Relaxed structures from a DFT study of these cases:
- the reaction MoO2Cl2 → MoO2Cl* + Cl* at a full inhibitor layer of 3-hexyne (bound by hexyne → C6H9* + ½ H2; 2.7 per nm²) on bare Cu(111)
- MoO2Cl2 adsorbed on a full inhibitor layer of 3-hexyne (bound by hexyne → C6H9* + ½ H2; 2.7 per nm²), less one molecule per cell, on bare Cu(111)
- the reaction MoO2Cl2 → MoO2Cl* + Cl* at a full inhibitor layer of 3-hexyne (bound by hexyne → C6H9* + ½ H2; 2.7 per nm²), less one molecule per cell, on bare Cu(111)

They can include metastable forms and reference structures, such as a clean host or a free molecule. Learned potentials proposed many of the starting structures, and made any amorphous part.

A slab (C24Cl2Cu108H36MoO2), relaxed in r2SCAN+rVV10 with the first 54 atoms held:
173
Lattice="13.0813 0 0 -6.5407 11.3288 0 0 0 25" pbc="T T F"
Cu 2.907 0 6
Cu 7.267 0 6
Cu 11.628 0 6
Cu 0.727 1.259 6
Cu 5.087 1.259 6
Cu 9.448 1.259 6
Cu -1.454 2.518 6
Cu 2.907 2.518 6
Cu 7.267 2.518 6
Cu 0.727 3.776 6
Cu 5.087 3.776 6
Cu 9.448 3.776 6
Cu -1.454 5.035 6
Cu 2.907 5.035 6
Cu 7.267 5.035 6
Cu -3.634 6.294 6
Cu 0.727 6.294 6
Cu 5.087 6.294 6
Cu -1.454 7.553 6
Cu 2.907 7.553 6
Cu 7.267 7.553 6
Cu -3.634 8.811 6
Cu 0.727 8.811 6
Cu 5.087 8.811 6
Cu -5.814 10.07 6
Cu -1.453 10.07 6
Cu 2.907 10.07 6
Cu 1.454 0 8.056
Cu 5.814 0 8.056
Cu 10.174 0 8.056
Cu -0.727 1.259 8.056
Cu 3.634 1.259 8.056
Cu 7.994 1.259 8.056
Cu 1.454 2.518 8.056
Cu 5.814 2.518 8.056
Cu 10.174 2.518 8.056
Cu -0.727 3.776 8.056
Cu 3.634 3.776 8.056
Cu 7.994 3.776 8.056
Cu -2.907 5.035 8.056
Cu 1.454 5.035 8.056
Cu 5.814 5.035 8.056
Cu -0.727 6.294 8.056
Cu 3.634 6.294 8.056
Cu 7.994 6.294 8.056
Cu -2.907 7.553 8.056
Cu 1.454 7.553 8.056
Cu 5.814 7.553 8.056
Cu -5.087 8.811 8.056
Cu -0.727 8.811 8.056
Cu 3.634 8.811 8.056
Cu -2.907 10.07 8.056
Cu 1.454 10.07 8.056
Cu 5.814 10.07 8.056
Cu 2.182 8.822 10.046
Cu 2.15 1.22 10.121
Cu 6.523 1.238 10.127
Cu 10.891 1.241 10.126
Cu -0.005 2.52 10.111
Cu 4.358 2.483 10.083
Cu 8.746 2.503 10.139
Cu 2.149 3.746 10.077
Cu -2.168 3.767 10.139
Cu 6.541 3.78 10.078
Cu -0.001 5.023 10.117
Cu 4.326 5.022 10.084
Cu 8.705 5.025 10.094
Cu -2.158 6.279 10.11
Cu 2.157 6.281 10.066
Cu 6.527 6.295 10.084
Cu -0.003 7.535 10.108
Cu 4.369 7.535 10.094
Cu 8.713 7.543 10.111
Cu -2.19 8.801 10.132
Cu 6.526 8.782 10.129
Cu 4.38 10.05 10.143
Cu -4.344 10.062 10.109
Cu -0.021 10.085 10.102
Cu -2.175 11.32 10.092
Cu 6.518 11.311 10.072
Cu 8.697 0.021 10.156
Cu 2.87 7.567 12.027
Cu 0.771 8.849 12.044
Cu 2.883 2.509 12.077
Cu 7.257 2.556 12.083
Cu 5.056 3.746 12.065
Cu 9.416 3.769 12.14
Cu 2.821 5.005 12.109
Cu 7.195 5.067 12.141
Cu 4.963 6.178 12.13
Cu -3.596 6.317 12.071
Cu -5.79 10.051 12.061
Cu 2.901 10.051 12.088
Cu 2.954 0.017 12.19
Cu 0.704 1.198 12.151
Cu 5.058 1.342 12.216
Cu -1.42 2.546 12.175
Cu 0.745 3.696 12.248
Cu -1.318 5.025 12.236
Cu 0.769 6.383 12.201
Cu 7.295 7.531 12.184
Cu -1.394 7.593 12.159
Cu -3.653 8.806 12.178
Cu -1.468 10.036 12.154
Cu 5.109 11.201 12.199
Cu 7.267 0.022 12.268
Cu 9.468 1.256 12.296
Cu 5.051 8.744 12.268
O 9.916 5.059 13.564
C 4.375 0.011 13.713
C -0.689 1.198 13.677
C 1.441 5.121 13.666
C 6.452 6.303 13.655
C 5.508 7.267 13.732
C 11.054 1.232 13.768
C 0.082 4.961 13.814
C -0.827 11.262 13.759
O -1.133 7.712 14.212
C 9.844 1.236 14.431
H 3.436 5.504 14.392
C 4.833 8.27 14.397
Cl -4.172 8.354 14.371
C 0.401 11.204 14.385
Mo -2.308 6.462 14.506
H 3.748 8.175 14.451
H 3.124 3.1 14.627
H 7.797 4.939 14.639
H 9.461 0.258 14.703
H 7.329 0.826 14.735
H 0.465 9.067 14.667
H 1.082 1.689 14.752
C 2.477 5.142 14.779
H -3.928 10.908 14.837
H 0.552 0.049 14.94
C 0.19 1.081 14.913
H 9.776 3.337 14.918
H 5.469 3.984 14.891
C 6.941 5.569 14.894
H 2.026 9.868 14.908
C 3.574 0.064 15.005
C -0.744 5.019 15.041
C 0.946 9.969 15.046
H 8.237 2.52 15.121
H -1.359 4.118 15.11
H 3.355 1.119 15.199
C 9.319 2.399 15.224
H 6.542 9.26 15.244
C 2.696 3.764 15.388
C 5.468 9.181 15.405
H 5.025 10.177 15.365
H 2.173 5.864 15.54
C 5.877 4.733 15.579
H 7.323 6.33 15.582
H 1.759 3.326 15.727
H 5.055 5.357 15.932
H -1.999 9.73 15.996
H 0.755 10.019 16.126
C -0.46 1.437 16.243
H 3.385 3.801 16.234
C -2.278 10.764 16.208
H 9.53 2.24 16.289
H -0.797 2.475 16.259
H 6.302 4.212 16.441
C -0.113 5.372 16.382
H 0.276 6.393 16.381
H 5.307 8.787 16.416
H 11.758 0.802 16.452
H -1.38 11.317 16.487
H 0.697 4.7 16.67
Cl -3.192 6.26 16.663
H 0.258 1.302 17.054
H -2.954 10.762 17.065
H -0.872 5.318 17.159

A slab (C24Cl2Cu108H36MoO2, net moment 0.9 μB), relaxed in r2SCAN+rVV10 with the first 54 atoms held:
173
Lattice="13.0813 0 0 -6.5407 11.3288 0 0 0 25" pbc="T T F"
Cu 2.907 0 6
Cu 7.267 0 6
Cu 11.628 0 6
Cu 0.727 1.259 6
Cu 5.087 1.259 6
Cu 9.448 1.259 6
Cu -1.454 2.518 6
Cu 2.907 2.518 6
Cu 7.267 2.518 6
Cu 0.727 3.776 6
Cu 5.087 3.776 6
Cu 9.448 3.776 6
Cu -1.454 5.035 6
Cu 2.907 5.035 6
Cu 7.267 5.035 6
Cu -3.634 6.294 6
Cu 0.727 6.294 6
Cu 5.087 6.294 6
Cu -1.454 7.553 6
Cu 2.907 7.553 6
Cu 7.267 7.553 6
Cu -3.634 8.811 6
Cu 0.727 8.811 6
Cu 5.087 8.811 6
Cu -5.814 10.07 6
Cu -1.453 10.07 6
Cu 2.907 10.07 6
Cu 1.454 0 8.056
Cu 5.814 0 8.056
Cu 10.174 0 8.056
Cu -0.727 1.259 8.056
Cu 3.634 1.259 8.056
Cu 7.994 1.259 8.056
Cu 1.454 2.518 8.056
Cu 5.814 2.518 8.056
Cu 10.174 2.518 8.056
Cu -0.727 3.776 8.056
Cu 3.634 3.776 8.056
Cu 7.994 3.776 8.056
Cu -2.907 5.035 8.056
Cu 1.454 5.035 8.056
Cu 5.814 5.035 8.056
Cu -0.727 6.294 8.056
Cu 3.634 6.294 8.056
Cu 7.994 6.294 8.056
Cu -2.907 7.553 8.056
Cu 1.454 7.553 8.056
Cu 5.814 7.553 8.056
Cu -5.087 8.811 8.056
Cu -0.727 8.811 8.056
Cu 3.634 8.811 8.056
Cu -2.907 10.07 8.056
Cu 1.454 10.07 8.056
Cu 5.814 10.07 8.056
Cu 2.181 8.824 10.046
Cu 2.151 1.219 10.121
Cu 6.525 1.241 10.13
Cu 10.893 1.241 10.128
Cu -0.006 2.518 10.111
Cu 4.36 2.483 10.083
Cu 8.748 2.506 10.145
Cu 2.15 3.744 10.075
Cu -2.169 3.77 10.143
Cu 6.542 3.781 10.081
Cu 0.006 5.023 10.106
Cu 4.327 5.022 10.083
Cu 8.702 5.021 10.089
Cu -2.158 6.283 10.112
Cu 2.157 6.281 10.068
Cu 6.529 6.296 10.088
Cu -0.005 7.533 10.117
Cu 4.369 7.534 10.093
Cu 8.711 7.542 10.108
Cu -2.185 8.796 10.136
Cu 6.526 8.779 10.132
Cu 4.38 10.049 10.142
Cu -4.344 10.064 10.104
Cu -0.018 10.086 10.102
Cu -2.172 11.319 10.092
Cu 6.519 11.31 10.071
Cu 8.699 0.026 10.157
Cu -3.607 6.306 12.05
Cu 2.871 7.569 12.025
Cu 0.772 8.848 12.046
Cu 2.886 2.506 12.077
Cu 7.262 2.56 12.088
Cu 5.055 3.743 12.066
Cu 2.824 5.001 12.105
Cu 7.186 5.064 12.148
Cu 4.96 6.177 12.131
Cu -5.793 10.053 12.058
Cu 2.901 10.054 12.087
Cu 2.955 0.02 12.187
Cu 0.702 1.198 12.151
Cu 5.062 1.34 12.218
Cu -1.425 2.557 12.185
Cu 0.748 3.69 12.236
Cu 9.427 3.789 12.155
Cu -1.309 5.036 12.209
Cu 0.773 6.382 12.215
Cu 7.297 7.53 12.198
Cu -1.391 7.585 12.185
Cu -3.654 8.811 12.156
Cu -1.47 10.029 12.154
Cu 5.108 11.201 12.197
Cu 7.268 0.022 12.268
Cu 9.468 1.264 12.299
Cu 5.05 8.743 12.269
O 9.812 5.15 13.646
C 4.372 0.005 13.71
C -0.69 1.193 13.676
C 1.456 5.098 13.669
C 6.437 6.299 13.666
C 5.496 7.266 13.737
C 11.051 1.237 13.762
C 0.095 4.971 13.794
C -0.829 11.256 13.754
O -1.235 7.702 14.223
Cl -4.228 8.353 14.343
C 9.842 1.227 14.429
H 3.444 5.491 14.401
H 3.729 8.173 14.438
C 4.815 8.269 14.395
C 0.398 11.184 14.382
H 3.146 3.084 14.618
Mo -2.339 6.412 14.634
H 0.449 9.042 14.634
H 9.471 0.246 14.708
H 7.333 0.799 14.744
H 7.77 4.937 14.667
H 1.08 1.672 14.759
C 2.488 5.121 14.785
H -3.935 10.899 14.826
H 0.541 0.034 14.939
C 0.184 1.068 14.915
H 9.76 3.328 14.905
H 5.443 3.999 14.924
C 6.92 5.575 14.915
H 2.011 9.833 14.903
C 3.57 0.047 15.002
C -0.741 5.004 15.029
C 0.93 9.936 15.032
H 8.227 2.503 15.122
H -1.324 4.077 15.076
H 3.357 1.101 15.21
C 9.311 2.389 15.22
H 6.512 9.261 15.265
C 2.713 3.74 15.383
C 5.436 9.179 15.412
H 4.991 10.175 15.368
C 5.851 4.751 15.607
H 2.178 5.837 15.551
H 7.304 6.342 15.596
H 1.778 3.292 15.716
H 5.031 5.381 15.955
H -2.011 9.696 15.968
H 0.727 9.97 16.11
C -0.468 1.421 16.245
H 3.4 3.774 16.23
C -2.288 10.726 16.197
H 9.53 2.24 16.285
H -0.805 2.459 16.264
C -0.103 5.321 16.38
H 0.266 6.35 16.416
H 5.262 8.783 16.421
H 11.751 0.786 16.452
H 6.274 4.236 16.473
H -1.389 11.272 16.487
H 0.723 4.657 16.636
Cl -3.175 6.295 16.804
H 0.25 1.285 17.056
H -2.967 10.712 17.052
H -0.853 5.223 17.163

A slab (C24Cu108H36), relaxed in r2SCAN+rVV10 with the first 54 atoms held:
168
Lattice="13.0813 0 0 -6.5407 11.3288 0 0 0 25" pbc="T T F"
Cu 2.907 0 6
Cu 7.267 0 6
Cu 11.628 0 6
Cu 0.727 1.259 6
Cu 5.087 1.259 6
Cu 9.448 1.259 6
Cu -1.454 2.518 6
Cu 2.907 2.518 6
Cu 7.267 2.518 6
Cu 0.727 3.776 6
Cu 5.087 3.776 6
Cu 9.448 3.776 6
Cu -1.454 5.035 6
Cu 2.907 5.035 6
Cu 7.267 5.035 6
Cu -3.634 6.294 6
Cu 0.727 6.294 6
Cu 5.087 6.294 6
Cu -1.454 7.553 6
Cu 2.907 7.553 6
Cu 7.267 7.553 6
Cu -3.634 8.811 6
Cu 0.727 8.811 6
Cu 5.087 8.811 6
Cu -5.814 10.07 6
Cu -1.453 10.07 6
Cu 2.907 10.07 6
Cu 1.454 0 8.056
Cu 5.814 0 8.056
Cu 10.174 0 8.056
Cu -0.727 1.259 8.056
Cu 3.634 1.259 8.056
Cu 7.994 1.259 8.056
Cu 1.454 2.518 8.056
Cu 5.814 2.518 8.056
Cu 10.174 2.518 8.056
Cu -0.727 3.776 8.056
Cu 3.634 3.776 8.056
Cu 7.994 3.776 8.056
Cu -2.907 5.035 8.056
Cu 1.454 5.035 8.056
Cu 5.814 5.035 8.056
Cu -0.727 6.294 8.056
Cu 3.634 6.294 8.056
Cu 7.994 6.294 8.056
Cu -2.907 7.553 8.056
Cu 1.454 7.553 8.056
Cu 5.814 7.553 8.056
Cu -5.087 8.811 8.056
Cu -0.727 8.811 8.056
Cu 3.634 8.811 8.056
Cu -2.907 10.07 8.056
Cu 1.454 10.07 8.056
Cu 5.814 10.07 8.056
Cu 8.732 0.003 10.091
Cu 2.139 1.237 10.123
Cu 10.894 1.238 10.122
Cu 6.531 1.265 10.096
Cu -0.002 2.516 10.103
Cu 4.361 2.494 10.081
Cu 8.752 2.494 10.103
Cu 2.179 3.721 10.119
Cu -2.163 3.775 10.118
Cu 6.544 3.789 10.101
Cu -0.006 5.025 10.133
Cu 4.322 5.027 10.127
Cu 8.697 5.036 10.092
Cu -2.175 6.276 10.101
Cu 2.162 6.272 10.071
Cu 6.514 6.289 10.102
Cu -0.001 7.536 10.105
Cu 4.357 7.526 10.12
Cu 8.71 7.542 10.082
Cu -2.175 8.831 10.09
Cu 2.167 8.807 10.063
Cu 6.525 8.765 10.108
Cu -4.354 10.078 10.101
Cu -0.03 10.082 10.1
Cu -2.194 11.326 10.141
Cu 6.516 11.302 10.084
Cu 4.379 10.045 10.152
Cu 7.297 0.019 12.086
Cu -1.475 2.568 12.133
Cu 7.31 2.568 12.088
Cu 5.07 3.757 12.082
Cu 9.424 3.831 12.079
Cu -3.593 6.295 12.114
Cu -1.461 7.603 12.091
Cu 2.866 7.558 12.07
Cu -3.634 8.795 12.088
Cu 0.719 8.853 12.103
Cu 2.871 10.025 12.089
Cu 7.268 10.015 12.065
Cu 0.605 1.201 12.175
Cu 9.431 1.242 12.246
Cu 5.221 1.317 12.191
Cu 2.936 2.422 12.177
Cu 0.753 3.675 12.184
Cu 2.813 5.005 12.174
Cu -1.457 5.069 12.245
Cu 7.233 5.073 12.196
Cu 4.972 6.194 12.225
Cu 0.732 6.41 12.171
Cu 7.373 7.528 12.18
Cu 5.079 8.747 12.237
Cu 5.073 11.203 12.233
Cu -3.772 11.302 12.216
Cu -1.48 10.066 12.253
C 3.688 1.203 13.647
C 4.563 0.146 13.681
C 12.24 1.355 13.712
C 0.045 4.857 13.7
C 1.377 5.115 13.664
C 6.556 6.342 13.687
C 5.668 7.372 13.718
C 10.913 1.15 13.775
C 9.659 1.095 14.362
C -1.17 4.922 14.364
C 5.206 8.5 14.374
C -1.605 10.384 14.439
H -1.692 3.987 14.543
H 9.278 0.1 14.59
H 4.142 8.583 14.571
H -0.548 10.17 14.585
H 9.339 3.2 14.726
H 2.384 7.4 14.682
H 0.618 2.415 14.82
H 2.73 2.742 14.813
H 7.29 4.646 14.787
H 3.205 4.994 14.804
H -1.106 7.01 14.839
H 7.128 9.368 14.788
H 5.208 3.159 14.885
H 0.737 0.69 14.989
C 0.015 1.513 14.961
C 3.437 1.926 14.963
H 7.936 2.183 15.049
C 2.157 5.269 14.964
C 7.042 5.695 14.978
H -3.611 9.862 14.99
C 9.025 2.23 15.121
C -1.576 6.096 15.209
H -2.659 6.24 15.183
H 7.996 6.182 15.223
C 6.112 9.374 15.19
H 5.749 10.4 15.193
C -2.59 9.704 15.347
H -2.417 8.63 15.406
C 2.088 6.705 15.475
C 4.72 2.467 15.581
H 2.961 1.217 15.654
H 1.749 4.587 15.721
H 5.422 1.657 15.791
H 1.073 6.97 15.775
H 5.108 5.377 15.892
H 9.299 2.184 16.184
C 6.079 5.798 16.154
H 6.154 9.034 16.234
C -0.741 1.612 16.279
H -1.378 2.499 16.297
H -1.276 5.95 16.255
H 2.755 6.845 16.329
H -2.514 10.11 16.364
H 11.704 0.743 16.455
H 4.513 2.999 16.513
H 5.922 6.833 16.455
H 6.467 5.247 17.013
H -0.036 1.69 17.11

A slab (C24Cl2Cu108H36MoO2), relaxed in r2SCAN+rVV10 with the first 54 atoms held:
173
Lattice="13.0813 0 0 -6.5407 11.3288 0 0 0 25" pbc="T T F"
Cu 2.907 0 6
Cu 7.267 0 6
Cu 11.628 0 6
Cu 0.727 1.259 6
Cu 5.087 1.259 6
Cu 9.448 1.259 6
Cu -1.454 2.518 6
Cu 2.907 2.518 6
Cu 7.267 2.518 6
Cu 0.727 3.776 6
Cu 5.087 3.776 6
Cu 9.448 3.776 6
Cu -1.454 5.035 6
Cu 2.907 5.035 6
Cu 7.267 5.035 6
Cu -3.634 6.294 6
Cu 0.727 6.294 6
Cu 5.087 6.294 6
Cu -1.454 7.553 6
Cu 2.907 7.553 6
Cu 7.267 7.553 6
Cu -3.634 8.811 6
Cu 0.727 8.811 6
Cu 5.087 8.811 6
Cu -5.814 10.07 6
Cu -1.453 10.07 6
Cu 2.907 10.07 6
Cu 1.454 0 8.056
Cu 5.814 0 8.056
Cu 10.174 0 8.056
Cu -0.727 1.259 8.056
Cu 3.634 1.259 8.056
Cu 7.994 1.259 8.056
Cu 1.454 2.518 8.056
Cu 5.814 2.518 8.056
Cu 10.174 2.518 8.056
Cu -0.727 3.776 8.056
Cu 3.634 3.776 8.056
Cu 7.994 3.776 8.056
Cu -2.907 5.035 8.056
Cu 1.454 5.035 8.056
Cu 5.814 5.035 8.056
Cu -0.727 6.294 8.056
Cu 3.634 6.294 8.056
Cu 7.994 6.294 8.056
Cu -2.907 7.553 8.056
Cu 1.454 7.553 8.056
Cu 5.814 7.553 8.056
Cu -5.087 8.811 8.056
Cu -0.727 8.811 8.056
Cu 3.634 8.811 8.056
Cu -2.907 10.07 8.056
Cu 1.454 10.07 8.056
Cu 5.814 10.07 8.056
Cu 8.729 0.003 10.064
Cu 10.894 1.234 10.101
Cu 6.518 1.265 10.07
Cu 0.003 2.514 10.096
Cu 4.352 2.485 10.088
Cu 8.732 2.49 10.095
Cu -2.169 3.772 10.109
Cu 2.163 3.752 10.079
Cu 6.529 3.79 10.088
Cu -0.014 5.029 10.136
Cu 4.322 5.033 10.132
Cu 8.704 5.037 10.076
Cu -2.162 6.295 10.128
Cu 2.161 6.272 10.078
Cu 6.526 6.288 10.089
Cu 0.008 7.527 10.105
Cu 4.384 7.536 10.091
Cu 8.717 7.552 10.109
Cu -2.167 8.825 10.127
Cu 2.17 8.806 10.054
Cu 4.4 10.046 10.136
Cu -0.018 10.065 10.075
Cu -2.209 11.318 10.125
Cu 6.535 11.29 10.128
Cu 2.146 1.215 10.156
Cu 6.546 8.787 10.183
Cu -4.362 10.054 10.169
Cu 7.298 0.039 12.023
Cu 2.9 7.544 12.01
Cu 2.898 10.056 12.04
Cu 2.894 2.506 12.075
Cu 7.243 2.545 12.082
Cu 11.606 2.538 12.099
Cu 5.054 3.732 12.09
Cu 9.405 3.796 12.068
Cu 7.245 5.018 12.149
Cu -3.602 6.239 12.097
Cu -1.426 7.562 12.133
Cu 0.785 8.868 12.083
Cu 0.626 1.246 12.193
Cu 5.114 1.265 12.186
Cu 9.395 1.256 12.2
Cu 0.735 3.706 12.172
Cu -1.471 5.026 12.246
Cu 2.827 5.016 12.19
Cu 5.025 6.183 12.188
Cu 0.773 6.353 12.201
Cu 7.332 7.454 12.185
Cu -3.583 8.752 12.156
Cu 7.271 10.02 12.225
Cu -1.418 10.137 12.19
Cu 5.065 11.245 12.222
Cu 2.877 0.023 12.282
Cu 5.028 8.765 12.259
C 12.061 1.383 13.749
C 1.303 5.022 13.731
C 10.757 1.088 13.774
C -0.019 4.806 13.809
C 6.422 6.594 13.758
C 4.935 0.186 13.892
C 5.319 7.362 13.852
Cl -0.098 8.15 14.038
H 3.221 2.434 14.219
H 3.389 8.097 14.23
O -3.327 8.465 14.154
O 7.214 10.088 14.214
H 0.459 11.231 14.168
C 3.565 0.308 14.344
C 9.486 1.032 14.318
H -1.667 3.677 14.386
C -1.275 4.691 14.364
C 4.453 8.238 14.434
H 9.094 0.036 14.516
Mo -4.129 9.979 14.541
H 7.559 4.941 14.559
C -0.524 11.2 14.646
H 3.236 5.012 14.702
H 9.233 3.128 14.767
H 7.758 2.169 14.927
H 0.377 2.461 14.912
C 6.837 5.688 14.909
C -0.232 1.561 15.029
C 3.205 1.638 14.989
C 2.177 4.956 14.979
H 0.454 0.719 15.102
C 8.84 2.158 15.083
H -1.726 6.672 15.146
H -3.042 5.504 15.244
H 5.961 5.132 15.265
C -1.96 5.626 15.32
H 4.422 10.182 15.348
H 2.188 1.603 15.369
H 2.029 3.975 15.441
H 1.997 7.038 15.576
C 4.76 9.168 15.571
H 5.169 2.179 15.749
H 8.315 7.064 15.701
H 5.823 9.211 15.79
C 1.849 6.044 15.996
C 7.451 6.497 16.049
C 4.148 2.057 16.114
C -0.491 10.785 16.079
H 9.027 2.043 16.158
H 0.148 9.906 16.194
C 12.041 1.647 16.317
H 11.379 2.515 16.326
H -1.671 5.373 16.348
H 0.808 5.978 16.318
H 11.432 0.754 16.468
H 3.818 3.013 16.525
H 6.728 7.202 16.462
H 4.219 8.828 16.461
H -1.481 10.555 16.468
H 6.487 0.251 16.696
H 4.144 1.325 16.922
H 7.777 5.834 16.854
H 2.491 5.938 16.873
Cl -4.15 10.149 16.885
H -0.36 1.732 17.167

A slab (C24Cl2Cu108H36MoO2), relaxed in r2SCAN+rVV10 with the first 54 atoms held:
173
Lattice="13.0813 0 0 -6.5407 11.3288 0 0 0 25" pbc="T T F"
Cu 2.907 0 6
Cu 7.267 0 6
Cu 11.628 0 6
Cu 0.727 1.259 6
Cu 5.087 1.259 6
Cu 9.448 1.259 6
Cu -1.454 2.518 6
Cu 2.907 2.518 6
Cu 7.267 2.518 6
Cu 0.727 3.776 6
Cu 5.087 3.776 6
Cu 9.448 3.776 6
Cu -1.454 5.035 6
Cu 2.907 5.035 6
Cu 7.267 5.035 6
Cu -3.634 6.294 6
Cu 0.727 6.294 6
Cu 5.087 6.294 6
Cu -1.454 7.553 6
Cu 2.907 7.553 6
Cu 7.267 7.553 6
Cu -3.634 8.811 6
Cu 0.727 8.811 6
Cu 5.087 8.811 6
Cu -5.814 10.07 6
Cu -1.453 10.07 6
Cu 2.907 10.07 6
Cu 1.454 0 8.056
Cu 5.814 0 8.056
Cu 10.174 0 8.056
Cu -0.727 1.259 8.056
Cu 3.634 1.259 8.056
Cu 7.994 1.259 8.056
Cu 1.454 2.518 8.056
Cu 5.814 2.518 8.056
Cu 10.174 2.518 8.056
Cu -0.727 3.776 8.056
Cu 3.634 3.776 8.056
Cu 7.994 3.776 8.056
Cu -2.907 5.035 8.056
Cu 1.454 5.035 8.056
Cu 5.814 5.035 8.056
Cu -0.727 6.294 8.056
Cu 3.634 6.294 8.056
Cu 7.994 6.294 8.056
Cu -2.907 7.553 8.056
Cu 1.454 7.553 8.056
Cu 5.814 7.553 8.056
Cu -5.087 8.811 8.056
Cu -0.727 8.811 8.056
Cu 3.634 8.811 8.056
Cu -2.907 10.07 8.056
Cu 1.454 10.07 8.056
Cu 5.814 10.07 8.056
Cu 2.167 1.221 10.11
Cu 10.886 1.236 10.127
Cu 6.517 1.265 10.07
Cu -0.003 2.521 10.095
Cu 4.362 2.485 10.091
Cu 8.733 2.48 10.11
Cu -2.164 3.763 10.125
Cu 2.162 3.756 10.067
Cu 6.536 3.793 10.092
Cu -0.01 5.021 10.119
Cu 4.326 5.027 10.122
Cu 8.699 5.024 10.08
Cu -2.179 6.268 10.087
Cu 2.172 6.289 10.086
Cu 6.518 6.293 10.08
Cu 0.008 7.535 10.094
Cu 4.356 7.542 10.137
Cu -4.359 7.553 10.095
Cu -2.189 8.832 10.111
Cu 2.179 8.803 10.069
Cu -0.013 10.058 10.086
Cu -2.204 11.319 10.122
Cu 2.188 11.318 10.078
Cu 6.509 11.301 10.117
Cu 6.543 8.788 10.151
Cu 4.394 10.05 10.182
Cu -4.366 10.059 10.161
Cu 7.271 0.032 12.021
Cu -1.459 7.559 12.047
Cu 0.702 1.248 12.09
Cu -1.442 2.514 12.139
Cu 2.907 2.505 12.061
Cu 7.235 2.558 12.086
Cu 5.058 3.736 12.091
Cu 9.416 3.783 12.082
Cu -3.599 6.241 12.083
Cu 0.713 6.351 12.148
Cu 2.879 7.545 12.115
Cu 7.359 7.494 12.145
Cu 0.691 8.843 12.102
Cu 2.892 10.043 12.075
Cu 2.891 0.028 12.249
Cu 9.347 1.248 12.234
Cu 5.121 1.253 12.202
Cu 0.738 3.693 12.187
Cu -1.465 5.035 12.237
Cu 2.815 5 12.154
Cu 7.233 5.056 12.167
Cu 4.983 6.187 12.196
Cu -3.597 8.77 12.184
Cu -1.44 10.085 12.194
Cu 7.249 10.059 12.169
Cu 5.075 8.747 12.285
Cu 5.044 11.298 12.308
C 1.402 5.055 13.689
C 6.581 6.388 13.653
C 0.062 4.99 13.753
C 5.54 7.291 13.768
C 4.852 0.124 13.865
C 10.556 0.914 13.937
C 11.713 1.564 13.869
Cl 1.637 8.421 14.147
O 7.085 10.354 14.114
H 3.488 2.457 14.22
O -3.544 8.522 14.196
H 0.311 10.858 14.155
C 3.483 0.318 14.313
C 9.276 0.735 14.385
C -1.179 5.064 14.357
H 2.352 11.047 14.43
Mo -4.292 10.078 14.529
H -1.656 4.12 14.611
H 7.832 4.892 14.584
H 3.905 8.359 14.573
C -0.69 10.879 14.585
H -1.218 7.195 14.699
C 4.964 8.15 14.661
H 2.931 5.993 14.817
C 3.194 1.67 14.942
H 0.126 2.677 14.896
H 5.482 4.109 14.904
H 2.941 4.26 14.932
C 2.274 5.125 14.933
C 7.042 5.595 14.87
H 7.493 1.787 15.004
H 8.968 2.769 15.021
H -2.758 6.389 14.994
H 0.252 0.939 15.061
C -0.459 1.767 15.054
H 2.128 1.799 15.125
C -1.677 6.28 15.082
C 8.565 1.773 15.218
C 5.929 4.843 15.584
H 7.513 6.317 15.551
H 5.139 5.52 15.916
C 5.623 8.683 15.887
H -0.434 9.246 15.923
H 5.562 9.771 15.943
C -0.778 10.284 15.949
H 6.671 8.403 15.967
H 5.054 1.823 16.052
H -1.432 6.197 16.148
C 3.98 1.881 16.236
H 8.695 1.556 16.285
C 1.523 5.221 16.253
H 0.936 6.139 16.296
C 11.904 1.814 16.398
H 0.847 4.374 16.397
H -1.785 10.318 16.361
H 11.2 2.648 16.451
H 6.315 4.309 16.455
H 11.346 0.892 16.576
H 3.759 2.869 16.646
H -0.102 10.812 16.631
H 5.093 8.285 16.763
Cl -4.412 10.26 16.867
H 3.711 1.134 16.982
H 2.23 5.232 17.085
H -0.453 1.928 17.207
